Relaxed structures: P63/mmc Ti(10-10) on Pnma InSbS3(001)

5 cells of Ti(10-10) on 2 of InSbS3(001), with [2-423] along [010]; the film is strained by +4.0% and +0.9% in the plane and −1.8% along its normal. The learned potential PET-MAD placed the film on the substrate, for up to three pairs of terminations. DFT then relaxed up to 6 Å on each side of the interface, with the rest of the substrate held and the rest of the film rigid, and the same atoms of each slab alone.

The interface (In12S36Sb12Ti50), relaxed in r2SCAN+rVV10:
110
Lattice="-7.6539 0 0 -3.827 -9.3148 0 0 0 44.8" pbc="T T F"
S -4.783 -1.668 7.029
S -0.956 -1.668 7.029
Sb -6.692 -0.201 7.96
Sb -2.865 -0.201 7.96
S -6.695 -4.791 8.154
S -2.868 -4.791 8.154
In -8.607 -3.354 9.042
In -4.78 -3.354 9.042
S -8.612 -7.864 9.596
S -4.785 -7.864 9.596
S -6.693 -1.542 10.018
S -2.866 -1.542 10.018
In -6.692 -6.021 10.376
In -2.865 -6.021 10.376
S -8.605 -4.603 11.315
S -4.778 -4.603 11.315
Sb -8.61 -9.091 11.782
Sb -4.783 -9.091 11.782
S -10.524 -7.544 12.52
S -6.697 -7.544 12.52
S -6.697 -2.887 13.678
S -2.87 -2.887 13.678
Sb -8.611 -4.416 14.46
Sb -4.784 -4.416 14.46
S -8.611 -9.284 14.875
S -4.784 -9.284 14.875
In -6.697 -1.4 15.831
In -2.87 -1.4 15.831
S -6.697 -6.138 16.209
S -2.87 -6.138 16.209
S -8.611 -3.176 16.656
S -4.784 -3.176 16.656
In -8.611 -7.915 17.034
In -4.784 -7.915 17.034
S -6.697 -0.031 17.99
S -2.87 -0.031 17.99
Sb -6.697 -4.899 18.404
Sb -2.87 -4.899 18.404
S -8.611 -6.428 19.186
S -4.784 -6.428 19.186
S -4.784 -1.771 20.345
S -0.957 -1.771 20.345
Sb -6.738 -0.254 21.057
Sb -2.931 -0.16 21.154
S -6.661 -4.598 21.933
S -8.635 -7.666 22.174
S -2.919 -4.759 22.326
In -8.668 -3.089 22.633
In -4.768 -3.031 22.626
S -4.803 -7.974 22.91
S -2.923 -1.381 23.306
In -6.76 -6.597 23.386
S -6.727 -1.466 23.405
In -2.833 -6.793 23.902
S -8.307 -3.469 25.301
Sb -8.825 -8.726 25.374
S -7.012 -6.278 25.927
S -4.536 -2.498 26.034
Ti -6.841 -1.673 26.044
Sb -1.508 -0.055 26.19
S -3.777 -5.687 26.31
Ti -2.239 -2.701 26.922
Ti -10.718 -8.058 27.114
Ti -7.528 -4.457 27.323
Ti -5.449 -6.891 27.615
Ti -3.979 -0.664 27.667
Ti -8.198 -7.254 27.95
Ti -4.909 -3.784 27.994
Ti -2.5 -5.438 28.274
Ti -0.535 -1.041 28.563
Ti -9.483 -9.251 29.689
Ti -3.178 -2.113 29.697
Ti -3.907 -7.488 29.806
Ti -6.448 -5.57 29.754
Ti -8.636 -3.684 29.816
Ti -6.756 -8.464 30.142
Ti -5.987 -2.765 30.431
Ti -9.012 -6.527 30.611
Ti -3.763 -4.722 30.566
Ti -0.626 -0.936 30.794
Ti -10.572 -8.406 32.239
Ti -5.214 -6.543 32.239
Ti -7.51 -4.681 32.239
Ti -2.153 -2.818 32.239
Ti -4.449 -0.955 32.239
Ti -7.895 -7.471 33.036
Ti -2.537 -5.608 33.036
Ti -4.834 -3.745 33.036
Ti -7.13 -1.882 33.036
Ti -1.772 -0.019 33.036
Ti -4.066 -7.475 34.751
Ti -6.363 -5.612 34.751
Ti -8.659 -3.749 34.751
Ti -3.301 -1.887 34.751
Ti -5.597 -0.024 34.751
Ti -6.748 -8.405 35.51
Ti -9.044 -6.542 35.51
Ti -3.687 -4.679 35.51
Ti -5.983 -2.817 35.51
Ti -0.625 -0.954 35.51
Ti -10.574 -8.411 37.094
Ti -5.216 -6.548 37.094
Ti -7.513 -4.685 37.094
Ti -2.155 -2.822 37.094
Ti -4.451 -0.959 37.094
Ti -7.902 -7.48 37.828
Ti -2.545 -5.617 37.828
Ti -4.841 -3.754 37.828
Ti -7.137 -1.891 37.828
Ti -1.779 -0.029 37.828

The strained slab of P63/mmc Ti(10-10) alone (Ti50), relaxed in r2SCAN+rVV10:
50
Lattice="-7.6539 0 0 -3.827 -9.3148 0 0 0 24" pbc="T T F"
Ti -10.61 -8.434 6.745
Ti -5.252 -6.571 6.745
Ti -7.548 -4.708 6.745
Ti -2.191 -2.845 6.745
Ti -4.487 -0.982 6.745
Ti -7.93 -7.5 7.5
Ti -2.572 -5.637 7.5
Ti -4.868 -3.774 7.5
Ti -7.165 -1.911 7.5
Ti -1.807 -0.048 7.5
Ti -4.101 -7.501 9.098
Ti -6.397 -5.638 9.098
Ti -8.693 -3.775 9.098
Ti -3.335 -1.912 9.098
Ti -5.632 -0.049 9.098
Ti -6.781 -8.43 9.896
Ti -9.077 -6.567 9.896
Ti -3.719 -4.704 9.896
Ti -6.015 -2.841 9.896
Ti -0.657 -0.978 9.896
Ti -10.605 -8.433 11.596
Ti -5.248 -6.57 11.596
Ti -7.544 -4.707 11.596
Ti -2.186 -2.844 11.596
Ti -4.482 -0.981 11.596
Ti -7.929 -7.498 12.394
Ti -2.571 -5.635 12.394
Ti -4.867 -3.772 12.394
Ti -7.163 -1.909 12.394
Ti -1.806 -0.046 12.394
Ti -4.1 -7.502 14.108
Ti -6.396 -5.639 14.108
Ti -8.692 -3.776 14.108
Ti -3.334 -1.913 14.108
Ti -5.631 -0.05 14.108
Ti -6.782 -8.432 14.867
Ti -9.078 -6.569 14.867
Ti -3.72 -4.706 14.867
Ti -6.016 -2.843 14.867
Ti -0.658 -0.98 14.867
Ti -10.608 -8.437 16.451
Ti -5.25 -6.574 16.451
Ti -7.546 -4.711 16.451
Ti -2.188 -2.848 16.451
Ti -4.485 -0.985 16.451
Ti -7.936 -7.507 17.185
Ti -2.578 -5.644 17.185
Ti -4.874 -3.781 17.185
Ti -7.171 -1.918 17.185
Ti -1.813 -0.055 17.185
